Relaxed structures from a DFT study of a free-standing (001) film of 4 cation layers cut from polar orthorhombic (Pca21) Hf0.5Zr0.5O2; polar axis c, Hf and Zr in alternate planes, with 1 × (F⁻ added on the positive face and O replaced by F on the negative face) per 26 Å² cell

They can include metastable forms, forms that only their symmetry keeps from distorting, and reference structures, such as a clean host or a free molecule. Many lattices were held, and may come from another functional. Learned potentials proposed many of the starting structures, and made any amorphous part.

A film (2 F, 4 Hf, 15 O and 4 Zr atoms), relaxed in r2SCAN+rVV10:
25
Lattice="5.0381 0 0 -0.0016 5.2489 0 0 0 24" pbc="T T F"
F 2.126 1.049 6.989
O 0.387 3.319 7.779
O 4.387 0.564 8.188
Zr 3.766 2.404 8.336
Hf 1.157 5.112 8.362
O 2.683 3.947 9.316
O 2.179 1.33 9.511
O 4.513 2.119 10.281
O 0.424 4.677 10.313
Hf 3.631 0.226 10.696
Zr 1.354 2.834 10.774
O 2.738 4.042 11.927
O 2.297 1.388 12.017
O 4.614 0.675 12.624
O 0.439 3.291 12.703
Hf 1.311 5.119 13.227
Zr 3.75 2.449 13.299
O 2.692 3.941 14.419
O 2.26 1.271 14.518
O 0.277 4.58 15.154
O 4.629 1.963 15.256
Hf 3.521 0.136 15.743
Zr 1.46 2.914 15.766
O 2.552 4.122 16.912
F 2.401 1.477 17.011

A film (2 F, 4 Hf, 15 O and 4 Zr atoms), relaxed in r2SCAN+rVV10:
25
Lattice="5.0381 0 0 -0.0016 5.2489 0 0 0 24" pbc="T T F"
F 2.783 3.907 7.018
O 4.729 0.705 7.714
O 0.647 3.154 8.207
Zr 3.88 2.475 8.298
Hf 1.308 4.998 8.329
O 2.378 1.269 9.278
O 2.866 3.944 9.496
O 4.582 2.024 10.277
O 0.509 4.736 10.25
Zr 1.391 2.821 10.662
Hf 3.681 0.188 10.754
O 2.28 1.364 11.918
O 2.736 4.006 11.972
O 0.419 3.287 12.606
O 4.597 0.645 12.659
Hf 1.316 5.084 13.204
Zr 3.751 2.453 13.263
O 2.688 3.917 14.412
O 2.264 1.257 14.471
O 0.278 4.553 15.113
O 4.636 1.953 15.242
Hf 3.528 0.126 15.706
Zr 1.465 2.897 15.755
O 2.554 4.122 16.89
F 2.41 1.463 16.982
